Relaxed structures from a DFT study of P on As's site in free-standing monolayer arsenene (buckled honeycomb)

They can include metastable forms and reference structures, such as a clean host or a free molecule. Learned potentials proposed many of the starting structures, and made any amorphous part.

A slab (As71P, charge +2), relaxed in r2SCAN+rVV10:
72
Lattice="21.371 0 0 -10.6855 18.5078 0 0 0 17" pbc="T T F"
As 0.043 0.036 7.787
As 3.518 0.035 7.785
As 7.104 0.012 7.81
As 10.679 0.011 7.82
As 14.251 0.011 7.819
As 17.827 0.013 7.809
As 1.78 3.042 7.784
As -1.786 3.097 7.796
As 5.346 3.097 7.796
As 8.904 3.097 7.813
As 12.465 3.097 7.819
As 16.026 3.097 7.812
As -3.565 6.179 7.805
As 0.005 6.166 7.794
As 3.555 6.166 7.794
As 7.125 6.179 7.807
As 10.685 6.18 7.821
As 14.245 6.18 7.82
As -5.345 9.265 7.812
As -1.78 9.262 7.807
As 1.78 9.265 7.802
As 5.341 9.262 7.807
As 8.905 9.265 7.813
As 12.465 9.265 7.818
As -7.126 12.349 7.809
As 10.686 12.349 7.809
As -3.564 12.354 7.811
As -0.002 12.353 7.813
As 3.562 12.353 7.812
As 7.125 12.354 7.811
As -8.905 15.431 7.797
As -5.349 15.446 7.804
As -1.785 15.439 7.817
As 1.78 15.439 7.82
As 5.345 15.44 7.815
As 8.91 15.447 7.805
P 1.78 1.015 9.071
As 5.309 1.021 9.192
As 8.887 1.015 9.207
As 12.465 1.014 9.213
As 16.042 1.016 9.206
As 19.62 1.021 9.192
As 0.008 4.079 9.182
As 3.551 4.079 9.182
As 7.118 4.098 9.202
As 10.682 4.096 9.214
As 14.248 4.096 9.213
As 17.811 4.098 9.201
As -1.775 7.172 9.193
As 1.779 7.177 9.188
As 5.333 7.173 9.193
As 8.898 7.183 9.209
As 12.465 7.183 9.216
As 16.031 7.183 9.207
As -3.561 10.268 9.202
As 0 10.265 9.2
As 3.559 10.266 9.2
As 7.12 10.268 9.202
As 10.682 10.27 9.209
As 14.248 10.27 9.208
As -5.349 13.363 9.199
As -1.784 13.354 9.208
As 1.78 13.352 9.209
As 5.343 13.355 9.206
As 8.908 13.363 9.199
As 12.465 13.356 9.201
As -3.571 16.441 9.206
As -0.005 16.438 9.215
As 3.564 16.438 9.214
As 7.13 16.442 9.205
As -7.138 16.458 9.187
As 10.698 16.458 9.188

A slab (As71P, charge +2, net moment 2 μB), relaxed in r2SCAN+rVV10:
72
Lattice="21.371 0 0 -10.6855 18.5078 0 0 0 17" pbc="T T F"
As 0.045 0.028 7.786
As 3.518 0.028 7.792
As 7.107 0.003 7.814
As 10.679 0.002 7.819
As 14.251 0.002 7.814
As 17.825 0.002 7.802
As 1.782 3.036 7.792
As -1.784 3.089 7.798
As 5.346 3.088 7.808
As 8.902 3.087 7.817
As 12.465 3.087 7.815
As 16.028 3.088 7.808
As -3.562 6.17 7.809
As 0.008 6.157 7.809
As 3.554 6.156 7.814
As 7.123 6.169 7.817
As 10.684 6.17 7.82
As 14.247 6.171 7.816
As -5.343 9.256 7.813
As -1.779 9.252 7.817
As 1.781 9.251 7.819
As 5.339 9.25 7.819
As 8.904 9.254 7.815
As 12.466 9.255 7.817
As -7.125 12.341 7.81
As -3.564 12.345 7.817
As -0.002 12.34 7.821
As 3.562 12.339 7.82
As 7.125 12.343 7.814
As 10.687 12.34 7.808
As -8.904 15.422 7.798
As -5.351 15.439 7.81
As -1.785 15.427 7.819
As 1.779 15.426 7.819
As 5.345 15.426 7.812
As 8.913 15.438 7.803
P 1.779 1.029 9.075
As 5.315 1.033 9.198
As 8.892 1.03 9.209
As 12.467 1.029 9.209
As 16.042 1.03 9.199
As 19.616 1.033 9.187
As 0.009 4.089 9.192
As 3.55 4.089 9.198
As 7.121 4.113 9.211
As 10.685 4.112 9.213
As 14.249 4.112 9.208
As 17.811 4.113 9.201
As -1.776 7.187 9.203
As 1.78 7.191 9.21
As 5.336 7.188 9.209
As 8.902 7.2 9.213
As 12.467 7.199 9.213
As 16.031 7.199 9.208
As -3.562 10.284 9.208
As 0 10.281 9.213
As 3.56 10.282 9.214
As 7.123 10.285 9.209
As 10.684 10.287 9.208
As 14.248 10.286 9.208
As -5.35 13.379 9.204
As -1.783 13.37 9.213
As 1.781 13.369 9.214
As 5.345 13.371 9.209
As 8.911 13.38 9.199
As 12.466 13.371 9.202
As -7.141 16.474 9.193
As -3.569 16.456 9.21
As -0.003 16.453 9.214
As 3.565 16.454 9.209
As 7.13 16.457 9.2
As 10.701 16.475 9.188

A slab (As71P, charge +1, net moment 1 μB), relaxed in r2SCAN+rVV10:
72
Lattice="21.371 0 0 -10.6855 18.5078 0 0 0 17" pbc="T T F"
As 0.044 0.029 7.846
As 3.508 0.028 7.84
As 7.095 0.003 7.821
As 10.672 0.006 7.797
As 14.252 0.007 7.8
As 17.83 0.005 7.827
As 1.775 3.028 7.836
As 5.337 3.085 7.827
As 8.895 3.089 7.813
As 12.462 3.09 7.807
As 16.029 3.089 7.821
As 19.586 3.085 7.839
As 0.004 6.148 7.821
As 3.548 6.152 7.813
As 7.119 6.166 7.81
As 10.681 6.171 7.815
As 14.243 6.171 7.82
As 17.805 6.166 7.82
As -1.786 9.247 7.801
As 1.774 9.247 7.79
As 5.337 9.248 7.793
As 8.902 9.255 7.806
As 12.462 9.257 7.82
As 16.02 9.254 7.812
As -3.576 12.346 7.804
As -0.011 12.34 7.78
As 3.559 12.34 7.776
As 7.127 12.346 7.798
As 10.685 12.344 7.822
As 14.237 12.343 7.824
As -5.363 15.444 7.828
As -1.798 15.431 7.797
As 1.774 15.431 7.779
As 5.346 15.431 7.794
As 8.914 15.443 7.826
As 12.461 15.426 7.843
P 1.787 1.028 9.124
As 5.328 1.03 9.214
As 8.902 1.025 9.19
As 12.472 1.023 9.179
As 16.042 1.024 9.195
As 19.617 1.029 9.223
As 0.015 4.091 9.217
As 3.56 4.095 9.208
As 7.131 4.113 9.202
As 10.692 4.107 9.194
As 14.252 4.107 9.198
As 17.812 4.112 9.213
As -1.769 7.188 9.194
As 1.788 7.197 9.19
As 5.343 7.19 9.184
As 8.907 7.197 9.192
As 12.472 7.194 9.201
As 16.037 7.197 9.199
As -3.553 10.281 9.184
As 0.008 10.283 9.17
As 3.565 10.282 9.164
As 7.125 10.281 9.177
As 10.687 10.279 9.198
As 14.256 10.279 9.201
As -5.34 13.372 9.199
As -1.773 13.366 9.173
As 1.786 13.365 9.155
As 5.344 13.365 9.168
As 8.91 13.37 9.195
As 12.471 13.36 9.217
As 0.006 16.447 9.17
As 3.565 16.446 9.169
As 7.127 16.447 9.199
As -7.131 16.467 9.224
As -3.556 16.45 9.2
As 10.701 16.463 9.224

A slab (As71P), relaxed in r2SCAN+rVV10:
72
Lattice="21.371 0 0 -10.6855 18.5078 0 0 0 17" pbc="T T F"
As 0.044 0.025 7.787
As 3.517 0.026 7.789
As 1.781 3.035 7.789
As -1.784 3.088 7.796
As 5.346 3.086 7.801
As 8.902 3.086 7.807
As 12.465 3.084 7.805
As 16.03 3.085 7.803
As -3.561 6.17 7.808
As 0.01 6.16 7.813
As 3.551 6.16 7.815
As 7.121 6.17 7.811
As 10.684 6.171 7.808
As 14.248 6.172 7.807
As -5.342 9.258 7.816
As -1.777 9.254 7.829
As 1.78 9.254 7.835
As 5.337 9.254 7.829
As 8.902 9.257 7.817
As 12.466 9.258 7.814
As -7.125 12.342 7.818
As -3.563 12.347 7.833
As -0.001 12.34 7.843
As 3.56 12.34 7.841
As 7.123 12.346 7.829
As 10.686 12.342 7.817
As -5.348 15.438 7.819
As -1.783 15.424 7.834
As 1.78 15.423 7.838
As 5.343 15.424 7.83
As 8.91 15.438 7.814
As 12.466 15.419 7.804
As -3.578 18.506 7.815
As -0.007 18.505 7.821
As 3.565 18.505 7.819
As 7.139 18.505 7.808
P 1.78 1.029 9.052
As 5.313 1.033 9.171
As 8.89 1.034 9.182
As 12.466 1.033 9.183
As 16.042 1.033 9.177
As 19.618 1.034 9.166
As 0.009 4.088 9.168
As 3.551 4.087 9.17
As 7.122 4.112 9.178
As 10.685 4.113 9.176
As 14.248 4.112 9.173
As 17.811 4.111 9.174
As -1.778 7.183 9.185
As 1.779 7.189 9.193
As 5.337 7.185 9.187
As 8.903 7.197 9.182
As 12.466 7.197 9.179
As 16.029 7.197 9.18
As -3.565 10.282 9.195
As -0.001 10.279 9.208
As 3.562 10.28 9.207
As 7.126 10.282 9.194
As 10.685 10.284 9.186
As 14.247 10.284 9.186
As -5.354 13.38 9.192
As -1.785 13.37 9.209
As 1.78 13.369 9.213
As 5.346 13.371 9.205
As 8.913 13.38 9.188
As 12.465 13.371 9.186
As -7.143 16.477 9.173
As -3.569 16.458 9.195
As -0.003 16.457 9.203
As 3.565 16.457 9.2
As 7.13 16.458 9.189
As 10.702 16.476 9.171

A slab (As71P), relaxed in HSE06:
72
Lattice="21.3954 0 0 -10.6977 18.5289 0 0 0 17" pbc="T T F"
As 0.046 0.027 7.803
As 3.52 0.027 7.802
As 7.115 -0.001 7.824
As 10.692 -0.001 7.832
As 14.269 -0.001 7.832
As 17.846 -0.001 7.824
As 1.783 3.035 7.803
As -1.786 3.09 7.815
As 5.353 3.09 7.815
As 8.914 3.09 7.826
As 12.481 3.089 7.829
As 16.048 3.089 7.826
As -3.566 6.175 7.826
As 0.009 6.163 7.823
As 3.557 6.163 7.823
As 7.132 6.175 7.826
As 10.697 6.176 7.831
As 14.264 6.176 7.831
As -5.349 9.264 7.827
As -1.78 9.261 7.831
As 1.783 9.262 7.831
As 5.345 9.261 7.831
As 8.915 9.264 7.828
As 12.481 9.265 7.83
As -7.133 12.353 7.824
As -3.568 12.358 7.83
As -0.001 12.352 7.833
As 3.567 12.352 7.833
As 7.134 12.358 7.831
As 10.699 12.353 7.825
As -1.785 15.442 7.831
As 1.783 15.442 7.834
As 5.351 15.442 7.832
As 12.481 15.437 7.814
As -5.356 15.456 7.823
As 8.922 15.456 7.823
P 1.783 1.03 9.061
As 5.319 1.033 9.177
As 8.9 1.032 9.19
As 12.48 1.031 9.194
As 16.06 1.031 9.19
As 19.642 1.033 9.177
As 0.011 4.091 9.177
As 3.555 4.091 9.177
As 7.13 4.116 9.19
As 10.697 4.116 9.194
As 14.265 4.116 9.194
As 17.832 4.117 9.19
As -1.777 7.193 9.189
As 1.783 7.199 9.192
As 5.343 7.193 9.189
As 8.912 7.206 9.193
As 12.481 7.206 9.196
As 16.049 7.206 9.193
As -3.567 10.294 9.192
As 0.001 10.291 9.197
As 3.565 10.292 9.197
As 7.133 10.294 9.192
As 10.696 10.296 9.192
As 14.265 10.296 9.192
As -5.357 13.394 9.188
As -1.785 13.384 9.196
As 1.783 13.382 9.197
As 5.351 13.384 9.197
As 8.923 13.394 9.189
As 12.481 13.384 9.188
As -7.15 16.494 9.176
As -3.571 16.474 9.192
As -0.002 16.471 9.197
As 3.568 16.471 9.198
As 7.138 16.474 9.192
As 10.716 16.493 9.176

A slab (As71P, charge -1, net moment 1 μB), relaxed in r2SCAN+rVV10:
72
Lattice="21.371 0 0 -10.6855 18.5078 0 0 0 17" pbc="T T F"
As 0.049 0.031 7.804
As 7.103 0.003 7.822
As 10.684 0.001 7.838
As 14.253 0.024 7.834
As 17.822 0.003 7.831
As 3.518 0.058 7.79
As 1.807 3.021 7.794
As -1.785 3.091 7.78
As 5.318 3.075 7.809
As 8.9 3.089 7.792
As 12.488 3.073 7.821
As 16.006 3.073 7.819
As -3.559 6.169 7.793
As 0.007 6.16 7.793
As 3.552 6.154 7.835
As 7.122 6.17 7.8
As 10.681 6.17 7.797
As 14.248 6.166 7.826
As -5.337 9.26 7.83
As -1.778 9.283 7.836
As 8.902 9.282 7.83
As 12.461 9.26 7.829
As -7.126 12.344 7.788
As -3.537 12.328 7.829
As -0.021 12.327 7.847
As 3.562 12.342 7.83
As 7.145 12.333 7.841
As 10.66 12.327 7.822
As -8.904 15.42 7.777
As -5.351 15.437 7.78
As -1.781 15.42 7.838
As 1.783 15.423 7.823
As 5.342 15.424 7.82
As 8.911 15.434 7.831
As 1.777 9.258 7.852
As 5.341 9.255 7.852
P 1.794 1.037 9.065
As -7.138 16.449 9.143
As 5.302 1.038 9.184
As 8.888 1.041 9.179
As 12.476 1.039 9.204
As 16.033 1.039 9.203
As 19.621 1.046 9.168
As -0.012 4.104 9.151
As 3.548 4.074 9.191
As 7.138 4.122 9.165
As 10.664 4.123 9.165
As 14.247 4.103 9.198
As 17.832 4.124 9.162
As -1.774 7.161 9.167
As 1.769 7.184 9.192
As 5.345 7.179 9.192
As 8.902 7.176 9.171
As 12.458 7.195 9.18
As 16.038 7.194 9.179
As -3.555 10.29 9.208
As -0.013 10.286 9.223
As 3.56 10.289 9.211
As 7.136 10.289 9.216
As 10.676 10.291 9.204
As 14.248 10.297 9.178
As -5.372 13.395 9.158
As -1.787 13.36 9.215
As 1.798 13.38 9.198
As 5.329 13.382 9.195
As 8.915 13.37 9.207
As 12.487 13.385 9.16
As 3.564 16.437 9.19
As -3.581 16.451 9.177
As 0.001 16.451 9.198
As 7.125 16.455 9.194
As 10.715 16.472 9.167

A slab (As71P, charge -2), relaxed in r2SCAN+rVV10:
72
Lattice="21.371 0 0 -10.6855 18.5078 0 0 0 17" pbc="T T F"
As 7.109 0.012 7.776
As 17.823 0.01 7.769
As 1.781 3.017 7.827
As 5.355 3.084 7.776
As 8.895 3.086 7.788
As 12.465 3.076 7.85
As 16.035 3.086 7.779
As 19.577 3.084 7.766
As -3.567 6.225 7.833
As -0.002 6.16 7.833
As 3.564 6.159 7.838
As 7.127 6.223 7.84
As -1.824 9.227 7.832
As 5.384 9.226 7.837
As 1.78 9.26 7.781
As 12.466 9.268 7.813
As 0.004 12.338 7.782
As 3.556 12.338 7.784
As 10.695 12.341 7.809
As 14.236 12.341 7.807
As -1.775 15.435 7.841
As 5.335 15.434 7.84
As -8.906 15.478 7.848
As 1.78 15.478 7.831
As -10.59 18.505 7.821
As -7.219 18.506 7.823
As 0.045 18.489 7.837
As 3.514 18.488 7.833
As 10.674 6.179 7.858
As 14.256 6.179 7.855
As -5.307 9.233 7.85
As 8.867 9.233 7.852
As -3.568 12.337 7.851
As 7.128 12.336 7.853
As -5.366 15.448 7.851
As 8.926 15.446 7.851
P 1.78 1.007 9.103
As 16.085 1.052 9.148
As 19.561 1.061 9.144
As 12.467 1.01 9.224
As 5.37 1.06 9.153
As 8.848 1.051 9.157
As -0.009 4.079 9.162
As 3.567 4.079 9.168
As 7.119 4.068 9.164
As 10.668 4.103 9.187
As 14.265 4.102 9.183
As 17.812 4.068 9.154
As -1.791 7.197 9.212
As 1.779 7.209 9.173
As 5.351 7.198 9.218
As 8.884 7.209 9.234
As 12.466 7.214 9.198
As 16.048 7.209 9.23
As -3.558 10.266 9.222
As 0.036 10.304 9.155
As 3.522 10.304 9.157
As 7.119 10.266 9.226
As 10.719 10.311 9.186
As 14.213 10.311 9.185
As 1.779 13.326 9.156
As 12.466 13.332 9.185
As -5.363 13.376 9.191
As -1.766 13.365 9.179
As 5.326 13.365 9.181
As 8.923 13.375 9.192
As -7.155 16.491 9.227
As -3.565 16.479 9.177
As 0.015 16.464 9.217
As 3.545 16.465 9.215
As 7.125 16.48 9.175
As 10.715 16.492 9.226

A slab (As71P), relaxed in rev-vdW-DF2:
72
Lattice="21.5585 0 0 -10.7793 18.6702 0 0 0 17" pbc="T T F"
As 0.047 0.026 7.777
As 3.547 0.027 7.779
As -1.798 3.114 7.788
As 1.797 3.058 7.778
As 5.393 3.113 7.793
As 8.981 3.111 7.8
As 12.576 3.11 7.798
As 16.171 3.111 7.795
As -3.592 6.223 7.8
As 0.01 6.211 7.804
As 3.583 6.211 7.806
As 7.185 6.223 7.803
As 10.778 6.224 7.801
As 14.374 6.224 7.8
As -5.388 9.337 7.805
As -1.792 9.333 7.817
As 1.797 9.334 7.822
As 5.384 9.332 7.817
As 8.982 9.336 7.806
As 12.576 9.337 7.804
As -7.186 12.448 7.806
As 0 12.446 7.829
As 3.592 12.447 7.828
As 10.78 12.448 7.804
As -3.593 12.453 7.82
As 7.186 12.452 7.816
As -8.982 15.555 7.794
As -5.395 15.573 7.808
As -1.798 15.558 7.822
As 1.796 15.557 7.825
As 5.391 15.559 7.818
As 8.99 15.573 7.803
As -3.61 18.668 7.806
As -0.006 18.667 7.813
As 3.597 18.667 7.81
As 7.203 18.667 7.799
P 1.796 1.037 9.062
As 5.359 1.041 9.186
As 8.969 1.041 9.197
As 12.576 1.04 9.198
As 16.183 1.04 9.192
As 19.792 1.042 9.18
As 0.011 4.12 9.183
As 3.582 4.12 9.185
As 7.186 4.147 9.194
As 10.779 4.147 9.192
As 14.374 4.147 9.19
As 17.967 4.147 9.19
As -1.792 7.245 9.198
As 5.385 7.247 9.201
As 1.796 7.251 9.206
As 8.982 7.259 9.196
As 12.576 7.26 9.194
As 16.17 7.26 9.195
As -3.596 10.37 9.206
As 0 10.368 9.218
As 3.594 10.369 9.218
As 7.189 10.371 9.205
As 10.779 10.373 9.198
As 14.373 10.373 9.199
As -5.4 13.495 9.203
As -1.8 13.486 9.219
As 1.797 13.485 9.223
As 5.394 13.487 9.215
As 8.992 13.496 9.199
As 12.576 13.486 9.197
As -7.206 16.621 9.186
As -3.599 16.6 9.208
As -0.002 16.599 9.215
As 3.597 16.599 9.212
As 7.194 16.601 9.202
As 10.798 16.62 9.184
